Relaxed point defects in TaNb2C3 (C2/m)

Each is one defect in a periodic cell, named by the atoms that it adds and removes. Nearby atoms may have rearranged, and its site needn't be the most stable one. Unless it was free, the lattice is the bulk crystal's, which may come from another functional.

O in place of one C atom (C35Nb24OTa12), relaxed in r2SCAN:
72
Lattice="3.6638 0 -10.3359 -4.5569 -4.7472 -10.3421 -9.1139 0 -20.6843" pbc="T T T"
C -9.998 -4.732 -37.469
Ta -9.055 -3.245 -36.116
Nb -10.028 -4.745 -33.596
Nb -7.278 -3.157 -33.605
C -9.106 -3.149 -32.291
C -6.374 -1.593 -32.293
Ta -8.196 -1.579 -30.97
C -7.268 -3.152 -29.745
Nb -6.419 -4.651 -28.528
Nb -11.851 -4.714 -28.432
Nb -9.108 -3.199 -28.426
Nb -6.346 -1.57 -28.425
C -5.461 -3.17 -27.128
C -10.958 -3.141 -27.135
C -8.201 -1.594 -27.12
Nb -10.022 -4.726 -25.864
Ta -7.277 -3.188 -25.865
Ta -4.553 -1.578 -25.862
Nb -4.49 -4.661 -25.761
C -9.098 -3.147 -24.574
C -3.624 -3.15 -24.571
C -6.368 -1.596 -24.577
C -3.643 -0.003 -24.57
Nb -5.474 -3.183 -23.257
Nb -8.187 -1.575 -23.286
Nb -2.709 -1.577 -23.323
Nb -8.18 -4.745 -23.25
C -7.292 -3.145 -21.963
C -1.815 -3.149 -21.965
C -4.551 -1.595 -21.962
C -7.272 -0.007 -21.961
C -1.796 -0.004 -21.967
Nb -6.394 -4.738 -20.705
Ta -9.1 -3.169 -20.7
Ta -3.635 -3.149 -20.69
Ta -6.387 -1.578 -20.66
Nb -3.637 -0.017 -20.682
Ta -0.903 -1.578 -20.634
C -2.732 -4.747 -19.406
C -5.458 -3.148 -19.407
C -8.19 -1.595 -19.404
C -2.708 -1.598 -19.391
C -5.479 -0.005 -19.407
Nb -1.861 -3.261 -18.173
Nb -4.551 -4.726 -18.083
Nb -7.302 -3.206 -18.088
Nb -4.511 -1.574 -18.09
C -3.63 -3.144 -16.785
C -6.384 -1.595 -16.8
C -3.606 -0.01 -16.786
O -0.922 -1.625 -16.739
Nb -2.722 -4.719 -15.518
Ta -5.465 -3.182 -15.524
Ta -2.827 -1.578 -15.432
C -1.802 -3.147 -14.242
C -4.551 -1.595 -14.236
C 0.928 -1.597 -14.242
C -1.823 -0.005 -14.242
Nb -0.886 -1.576 -12.967
Nb -3.627 -3.181 -12.904
Nb 1.841 -0.022 -12.923
C -2.736 -1.595 -11.618
C 0.027 -0.005 -11.606
Nb -4.539 -4.736 -10.35
Ta -1.828 -3.171 -10.367
C -3.64 -3.145 -9.054
C -0.898 -1.594 -9.059
C -3.662 -0.003 -9.055
Nb -2.612 -1.574 -7.846
C -1.822 -0.007 -6.45
Ta -0.937 -1.581 -5.179
C -0.005 -0.005 -3.889

S in place of one C atom (C35Nb24STa12), relaxed in r2SCAN:
72
Lattice="3.6638 0 -10.3359 -4.5569 -4.7472 -10.3421 -9.1139 0 -20.6843" pbc="T T T"
Ta -9.022 -3.307 -36.062
Nb -7.264 -3.17 -33.602
C -6.35 -4.746 -32.294
C -9.111 -3.156 -32.308
C -6.366 -1.594 -32.312
C -7.286 -3.117 -29.791
Nb -6.452 -4.595 -28.57
Nb -11.836 -4.721 -28.439
Nb -9.1 -3.188 -28.446
Nb -6.358 -1.568 -28.445
C -5.462 -3.153 -27.127
C -10.943 -3.15 -27.133
C -8.199 -1.594 -27.123
C -5.44 -0.004 -27.125
Ta -7.289 -3.183 -25.857
Nb -10.03 -4.736 -25.844
Ta -4.547 -1.581 -25.847
Nb -4.465 -4.612 -25.708
C -6.386 -4.745 -24.572
C -9.097 -3.145 -24.57
C -6.37 -1.596 -24.579
C -3.606 -3.115 -24.53
C -3.627 -0.039 -24.526
Nb -5.472 -3.172 -23.257
Nb -8.18 -1.575 -23.283
Nb -2.71 -1.577 -23.307
Nb -8.187 -4.739 -23.241
Nb -5.47 -0.01 -23.25
C -4.534 -4.745 -21.966
C -1.811 -3.156 -21.95
C -7.292 -3.145 -21.961
C -7.273 -0.008 -21.96
C -4.557 -1.595 -21.948
Nb -6.387 -4.734 -20.711
Ta -9.104 -3.158 -20.701
Ta -3.646 -3.159 -20.692
Ta -6.393 -1.578 -20.659
Nb -9.099 -0.006 -20.693
Nb -3.649 -0.005 -20.681
Ta -0.901 -1.578 -20.643
C -8.215 -4.745 -19.405
C -5.458 -3.147 -19.408
C -8.189 -1.595 -19.399
C -2.716 -1.599 -19.402
C -5.479 -0.006 -19.408
Nb -1.889 -3.324 -18.216
Nb -4.541 -4.735 -18.099
Nb -7.289 -3.197 -18.096
Nb -4.522 -1.574 -18.088
C -6.365 -4.746 -16.79
C -3.643 -3.15 -16.783
C -6.386 -1.595 -16.795
S -0.9 -1.587 -16.803
C -3.623 -0.001 -16.783
Nb -2.734 -4.724 -15.506
Ta -5.474 -3.177 -15.509
Ta -2.898 -1.575 -15.381
C -1.806 -3.153 -14.232
C -4.587 -1.598 -14.189
C 0.936 -1.6 -14.227
Nb -0.891 -1.576 -12.96
Nb -3.633 -3.186 -12.895
Nb 1.853 -0.009 -12.923
C -2.736 -1.595 -11.617
Ta -1.825 -3.177 -10.373
Ta 0.917 -1.58 -10.308
C -3.636 -3.151 -9.061
C -0.861 -1.595 -9.108
C 1.805 -0.032 -9.111
Nb -2.544 -1.568 -7.882
Ta -0.929 -1.582 -5.177
C -0.003 -0.008 -3.886

N in place of one C atom (C35NNb24Ta12), relaxed in r2SCAN:
72
Lattice="3.6638 0 -10.3359 -4.5569 -4.7472 -10.3421 -9.1139 0 -20.6843" pbc="T T T"
C -9.998 -4.74 -37.47
Ta -9.088 -3.192 -36.163
C -8.202 -4.745 -34.917
Nb -10.013 -4.746 -33.609
Nb -7.275 -3.167 -33.612
C -9.108 -3.151 -32.294
C -6.372 -1.595 -32.295
C -7.268 -3.156 -29.741
Nb -6.379 -4.715 -28.475
Nb -11.842 -4.734 -28.441
Nb -9.105 -3.187 -28.436
Nb -6.355 -1.573 -28.435
C -5.461 -3.16 -27.127
C -10.949 -3.147 -27.133
C -8.201 -1.595 -27.125
Nb -10.026 -4.738 -25.851
Ta -7.284 -3.174 -25.855
Ta -4.549 -1.578 -25.853
Nb -4.526 -4.713 -25.805
C -3.624 -3.153 -24.574
C -9.1 -3.15 -24.575
C -6.365 -1.595 -24.576
Nb -5.46 -3.181 -23.27
Nb -8.191 -1.575 -23.278
Nb -2.712 -1.574 -23.3
C -1.814 -3.151 -21.96
C -7.293 -3.15 -21.96
C -4.55 -1.595 -21.96
C -7.273 -0.002 -21.96
C -1.794 -0.002 -21.961
Nb -6.389 -4.745 -20.681
Nb -0.891 -4.742 -20.672
Ta -9.113 -3.169 -20.686
Ta -3.637 -3.159 -20.679
Ta -6.382 -1.578 -20.672
Ta -0.901 -1.579 -20.659
Nb -3.637 -0.006 -20.669
C -2.733 -4.745 -19.403
C -5.456 -3.151 -19.406
C -8.193 -1.596 -19.405
C -2.711 -1.597 -19.399
C -5.476 -0.002 -19.406
Nb -4.546 -4.74 -18.095
Nb -7.291 -3.188 -18.098
Nb -1.826 -3.21 -18.13
Nb -4.531 -1.575 -18.097
C -3.638 -3.149 -16.786
C -6.384 -1.595 -16.795
N -0.911 -1.607 -16.766
C -3.617 -0.003 -16.787
Nb -2.728 -4.733 -15.507
Ta -5.468 -3.172 -15.514
Ta -2.76 -1.577 -15.483
C -1.804 -3.149 -14.239
C -4.543 -1.595 -14.238
C 0.931 -1.596 -14.236
C -1.824 -0.002 -14.238
Nb -3.63 -3.176 -12.923
Nb -0.892 -1.576 -12.945
Nb -3.627 -0.001 -12.926
Nb 1.844 -0.011 -12.93
C -2.736 -1.595 -11.617
C 0.025 -0.002 -11.61
Ta -1.826 -3.166 -10.346
Ta 0.918 -1.579 -10.305
C -3.639 -3.149 -9.06
C -0.902 -1.595 -9.058
C -3.66 -0.001 -9.061
Nb -2.69 -1.573 -7.791
C -1.814 -0.002 -6.448
Ta -0.922 -1.58 -5.172
C -0.007 -0.002 -3.892

As in place of one C atom (AsC35Nb24Ta12), relaxed in r2SCAN:
72
Lattice="3.6638 0 -10.3359 -4.5569 -4.7472 -10.3421 -9.1139 0 -20.6843" pbc="T T T"
Ta -9.023 -3.312 -36.057
Nb -7.257 -3.174 -33.603
C -6.349 -4.744 -32.286
C -9.112 -3.158 -32.315
C -6.363 -1.594 -32.318
Ta -10.935 -3.177 -31.052
C -7.291 -3.108 -29.805
Nb -6.457 -4.585 -28.57
Nb -9.099 -3.179 -28.455
Nb -6.366 -1.571 -28.454
Nb -11.83 -4.732 -28.445
C -8.189 -4.743 -27.125
C -10.934 -3.157 -27.13
C -5.463 -3.146 -27.126
C -8.198 -1.594 -27.125
C -5.44 -0.012 -27.125
Nb -10.03 -4.743 -25.835
Ta -7.295 -3.175 -25.85
Ta -4.543 -1.582 -25.842
Nb -4.468 -4.609 -25.698
C -6.387 -4.741 -24.564
C -9.098 -3.146 -24.57
C -6.369 -1.595 -24.58
C -3.601 -3.107 -24.522
C -3.623 -0.046 -24.518
Nb -5.469 -3.16 -23.257
Nb -8.18 -1.574 -23.282
Nb -2.71 -1.576 -23.293
Nb -5.465 -0.018 -23.251
Nb -8.19 -4.739 -23.245
C -4.535 -4.742 -21.974
C -7.293 -3.146 -21.96
C -7.274 -0.006 -21.96
C -1.809 -3.157 -21.942
C -4.558 -1.594 -21.942
Nb -6.381 -4.736 -20.706
Ta -9.107 -3.152 -20.701
Ta -3.649 -3.164 -20.692
Ta -6.392 -1.579 -20.661
Ta -0.898 -1.578 -20.652
Nb -9.105 -0.015 -20.69
Nb -3.653 0 -20.682
C -8.213 -4.74 -19.411
C -5.457 -3.147 -19.408
C -8.189 -1.596 -19.398
C -2.72 -1.598 -19.407
C -5.479 -0.006 -19.409
Nb -1.893 -3.336 -18.214
Nb -4.537 -4.742 -18.109
Nb -7.282 -3.188 -18.103
Nb -4.535 -1.573 -18.091
C -6.358 -4.742 -16.789
C -3.651 -3.156 -16.783
C -6.387 -1.596 -16.792
As -0.895 -1.58 -16.817
Nb -2.741 -4.736 -15.497
Ta -5.473 -3.174 -15.504
Ta -2.9 -1.577 -15.382
C -1.808 -3.159 -14.223
C -4.595 -1.598 -14.178
C 0.939 -1.6 -14.22
Nb -3.639 -3.184 -12.901
Nb -0.896 -1.574 -12.946
Nb 1.859 -0.002 -12.922
C -2.736 -1.595 -11.616
Ta 0.917 -1.58 -10.323
C -3.635 -3.157 -9.068
C -0.852 -1.595 -9.125
C 1.801 -0.038 -9.123
Nb -2.532 -1.568 -7.877
Ta -0.92 -1.582 -5.174
C -0.004 -0.007 -3.886

Si in place of one C atom (C35Nb24SiTa12), relaxed in r2SCAN:
72
Lattice="3.6638 0 -10.3359 -4.5569 -4.7472 -10.3421 -9.1139 0 -20.6843" pbc="T T T"
Ta -9.045 -3.277 -36.085
Nb -7.259 -3.172 -33.606
C -6.349 -4.744 -32.291
C -9.11 -3.156 -32.309
C -6.363 -1.594 -32.309
Ta -10.936 -3.176 -31.038
C -7.287 -3.118 -29.786
Nb -6.429 -4.627 -28.541
Nb -9.101 -3.176 -28.448
Nb -6.36 -1.571 -28.447
C -8.192 -4.742 -27.127
C -10.932 -3.158 -27.13
C -5.463 -3.144 -27.126
C -8.2 -1.595 -27.128
C -5.441 -0.01 -27.125
Nb -10.029 -4.743 -25.843
Ta -7.297 -3.167 -25.844
Ta -4.549 -1.583 -25.847
Nb -4.492 -4.648 -25.732
C -6.388 -4.741 -24.561
C -9.101 -3.149 -24.572
C -6.365 -1.596 -24.577
C -3.605 -3.117 -24.538
C -3.626 -0.037 -24.534
Nb -8.187 -4.739 -23.257
Nb -5.465 -3.163 -23.264
Nb -8.188 -1.574 -23.282
Nb -2.713 -1.574 -23.272
Nb -5.461 -0.01 -23.262
C -4.533 -4.743 -21.969
C -7.293 -3.148 -21.96
C -7.275 -0.005 -21.959
C -1.81 -3.156 -21.946
C -4.558 -1.594 -21.949
Nb -6.38 -4.739 -20.69
Ta -9.109 -3.157 -20.692
Ta -3.647 -3.165 -20.686
Ta -6.384 -1.58 -20.668
Ta -0.895 -1.579 -20.673
Nb -9.111 -0.01 -20.679
Nb -3.65 -0.004 -20.676
C -8.212 -4.739 -19.417
C -5.455 -3.149 -19.408
C -8.192 -1.595 -19.404
C -2.72 -1.597 -19.411
C -5.476 -0.003 -19.409
Nb -1.867 -3.286 -18.189
Nb -4.536 -4.74 -18.104
Nb -7.278 -3.172 -18.109
Nb -4.55 -1.571 -18.1
Nb -7.271 -0.002 -18.108
C -6.356 -4.742 -16.79
C -3.653 -3.158 -16.784
C -6.387 -1.596 -16.788
Si -0.893 -1.578 -16.817
Ta -5.472 -3.175 -15.511
Ta -2.856 -1.581 -15.41
C -1.809 -3.161 -14.219
C -4.587 -1.597 -14.194
C 0.939 -1.599 -14.217
Nb -3.636 -3.184 -12.915
Nb -0.899 -1.572 -12.928
Nb 1.858 -0.004 -12.923
C -2.736 -1.595 -11.617
Ta 0.916 -1.581 -10.337
C -3.634 -3.159 -9.073
C -0.859 -1.595 -9.106
C 1.806 -0.03 -9.102
Nb -2.586 -1.569 -7.853
Ta -0.912 -1.581 -5.165
Nb 1.815 -0.005 -5.149
C -0.008 -0.003 -3.889

F in place of one C atom (C35FNb24Ta12), relaxed in r2SCAN:
72
Lattice="3.6638 0 -10.3359 -4.5569 -4.7472 -10.3421 -9.1139 0 -20.6843" pbc="T T T"
C -9.996 -4.723 -37.467
Ta -9.02 -3.307 -36.064
Nb -7.272 -3.149 -33.592
C -9.106 -3.147 -32.291
C -6.371 -1.592 -32.294
Nb -13.643 -4.738 -31.049
Ta -8.197 -1.58 -30.977
C -7.273 -3.144 -29.755
Nb -6.445 -4.602 -28.567
Nb -11.861 -4.7 -28.424
Nb -9.11 -3.204 -28.422
Nb -6.338 -1.57 -28.419
C -5.461 -3.176 -27.127
C -10.964 -3.139 -27.135
C -8.201 -1.594 -27.118
Nb -10.019 -4.718 -25.872
Ta -7.272 -3.201 -25.871
Ta -4.56 -1.581 -25.87
Nb -4.463 -4.609 -25.722
C -9.096 -3.143 -24.573
C -3.619 -3.143 -24.563
C -6.371 -1.595 -24.576
C -3.637 -0.016 -24.557
Nb -8.186 -1.575 -23.297
Nb -2.708 -1.578 -23.318
Nb -8.178 -4.74 -23.232
Nb -5.485 -3.178 -23.245
Nb -5.482 0 -23.238
C -7.292 -3.141 -21.963
C -1.815 -3.149 -21.966
C -4.553 -1.595 -21.964
C -7.272 -0.011 -21.96
C -1.796 -0.005 -21.967
Nb -6.397 -4.739 -20.719
Ta -9.092 -3.165 -20.711
Ta -3.641 -3.143 -20.702
Nb -3.639 -0.025 -20.694
Ta -6.388 -1.579 -20.645
Ta -0.905 -1.577 -20.616
C -5.458 -3.145 -19.407
C -8.187 -1.594 -19.405
C -2.706 -1.599 -19.386
C -5.48 -0.008 -19.405
Nb -1.89 -3.311 -18.216
Nb -4.555 -4.717 -18.078
Nb -7.309 -3.218 -18.083
Nb -4.494 -1.572 -18.082
C -3.624 -3.14 -16.784
C -6.385 -1.595 -16.803
F -0.912 -1.608 -16.765
C -3.6 -0.014 -16.785
Nb -2.713 -4.707 -15.526
Ta -5.463 -3.191 -15.53
Ta -2.898 -1.58 -15.383
C -1.8 -3.143 -14.246
C -4.567 -1.594 -14.226
C 0.924 -1.598 -14.249
C -1.822 -0.01 -14.245
Nb -0.882 -1.575 -12.987
Nb -3.623 -3.184 -12.889
Nb 1.844 -0.03 -12.913
C -2.735 -1.596 -11.619
C 0.027 -0.006 -11.608
Ta -1.83 -3.174 -10.379
C -3.641 -3.143 -9.051
C -0.885 -1.593 -9.066
C -3.663 -0.004 -9.054
C 1.821 -0.006 -9.073
Nb -2.556 -1.574 -7.883
C -1.827 -0.009 -6.45
Ta -0.95 -1.582 -5.184
C -0.003 -0.008 -3.89

B in place of one C atom (BC35Nb24Ta12), relaxed in r2SCAN:
72
Lattice="3.6638 0 -10.3359 -4.5569 -4.7472 -10.3421 -9.1139 0 -20.6843" pbc="T T T"
Nb -7.274 -3.174 -33.604
C -9.111 -3.152 -32.301
C -6.369 -1.596 -32.296
Ta -10.929 -3.166 -31.024
C -7.275 -3.16 -29.752
Nb -9.108 -3.175 -28.438
Nb -6.373 -1.587 -28.444
C -10.938 -3.151 -27.131
C -5.461 -3.157 -27.127
C -8.203 -1.596 -27.129
B -5.45 0 -27.142
Ta -7.282 -3.168 -25.852
Ta -4.534 -1.591 -25.84
C -9.102 -3.152 -24.578
C -3.618 -3.159 -24.568
C -6.364 -1.597 -24.571
C -3.639 0 -24.569
Nb -5.459 -3.172 -23.265
Nb -8.2 -1.576 -23.266
Nb -2.717 -1.574 -23.262
Nb -5.461 0 -23.261
C -7.293 -3.153 -21.959
C -1.812 -3.152 -21.954
C -4.554 -1.595 -21.958
C -7.273 0 -21.96
C -1.79 0 -21.957
Ta -9.113 -3.166 -20.685
Ta -3.634 -3.167 -20.682
Ta -6.372 -1.581 -20.682
Nb -3.631 0 -20.695
C -5.455 -3.153 -19.405
C -8.193 -1.597 -19.409
C -2.718 -1.588 -19.409
C -5.468 0 -19.41
Nb -7.287 -3.176 -18.097
Nb -1.817 -3.16 -18.102
Nb -4.551 -1.572 -18.095
Nb -7.285 0 -18.103
Nb -1.811 0 -18.094
C -3.646 -3.151 -16.787
C -6.381 -1.596 -16.789
C -0.904 -1.591 -16.785
C -3.624 0 -16.787
Ta -5.464 -3.167 -15.514
Ta 0.023 -3.156 -15.498
Ta -2.725 -1.579 -15.51
Nb -5.461 0 -15.513
Nb 0.015 0 -15.511
C -1.807 -3.15 -14.229
C -4.545 -1.595 -14.236
C 0.939 -1.588 -14.226
C -1.826 0 -14.232
Nb -3.643 -3.172 -12.924
Nb -0.902 -1.575 -12.923
Nb -3.643 0 -12.925
Nb 1.838 0 -12.907
C -2.736 -1.594 -11.617
C 0.022 0 -11.615
Ta -4.556 -1.582 -10.343
Ta 0.923 -1.58 -10.34
Nb -1.814 0 -10.342
C -3.636 -3.15 -9.067
C -0.898 -1.594 -9.063
C -3.657 0 -9.066
C 1.821 0 -9.06
Nb -2.73 -1.571 -7.755
Nb 0.004 0 -7.754
C -1.807 0 -6.447
Ta -0.907 -1.58 -5.172
Nb 1.829 0 -5.16
C -0.016 0 -3.886
Nb 0.002 0 -0.005

Cl in place of one C atom (C35ClNb24Ta12), relaxed in r2SCAN:
72
Lattice="3.6638 0 -10.3359 -4.5569 -4.7472 -10.3421 -9.1139 0 -20.6843" pbc="T T T"
C -9.995 -4.74 -37.466
Ta -8.993 -3.35 -36.029
Nb -7.263 -3.163 -33.588
C -9.11 -3.153 -32.307
C -6.364 -1.593 -32.312
C -7.288 -3.111 -29.798
Nb -6.478 -4.555 -28.603
Nb -11.849 -4.703 -28.428
Nb -9.101 -3.195 -28.438
Nb -6.353 -1.568 -28.436
C -5.462 -3.165 -27.128
C -10.955 -3.143 -27.134
C -8.199 -1.594 -27.12
Nb -10.028 -4.73 -25.854
Ta -7.28 -3.197 -25.867
Ta -4.549 -1.581 -25.854
Nb -4.437 -4.569 -25.681
C -9.095 -3.142 -24.57
C -6.373 -1.595 -24.581
C -3.604 -3.112 -24.523
C -3.624 -0.047 -24.516
Nb -8.178 -1.575 -23.29
Nb -2.71 -1.578 -23.316
Nb -8.187 -4.736 -23.222
Nb -5.485 -3.169 -23.241
Nb -5.482 -0.014 -23.231
C -4.533 -4.746 -21.965
C -1.812 -3.154 -21.952
C -7.292 -3.139 -21.962
C -7.272 -0.013 -21.96
C -1.794 -0.001 -21.953
C -4.559 -1.595 -21.948
Nb -6.388 -4.732 -20.732
Ta -9.092 -3.154 -20.715
Ta -3.647 -3.151 -20.706
Nb -9.085 -0.007 -20.712
Nb -3.649 -0.013 -20.697
Ta -6.396 -1.577 -20.647
Ta -0.902 -1.578 -20.621
C -5.46 -3.145 -19.407
C -8.187 -1.595 -19.397
C -2.712 -1.6 -19.392
C -5.481 -0.01 -19.406
Nb -1.916 -3.363 -18.247
Nb -4.546 -4.729 -18.09
Nb -7.3 -3.213 -18.084
Nb -4.504 -1.575 -18.078
C -3.633 -3.143 -16.782
C -6.386 -1.596 -16.798
Cl -0.9 -1.587 -16.802
C -3.611 -0.01 -16.782
Nb -2.723 -4.708 -15.52
Ta -5.47 -3.183 -15.515
Ta -2.949 -1.577 -15.345
C -1.802 -3.146 -14.243
C -4.598 -1.597 -14.181
C 0.931 -1.6 -14.238
C -1.827 -0.006 -14.239
Nb -0.888 -1.576 -12.983
Nb -3.633 -3.189 -12.877
Nb 1.852 -0.017 -12.911
C -2.735 -1.596 -11.618
Ta -1.823 -3.18 -10.391
Ta 0.918 -1.58 -10.303
C -3.639 -3.145 -9.052
C -0.854 -1.594 -9.112
C -3.661 -0.002 -9.054
C 1.804 -0.035 -9.117
Nb -2.496 -1.57 -7.918
C -1.818 -0.005 -6.449
Ta -0.942 -1.583 -5.186
C -0.001 -0.011 -3.886
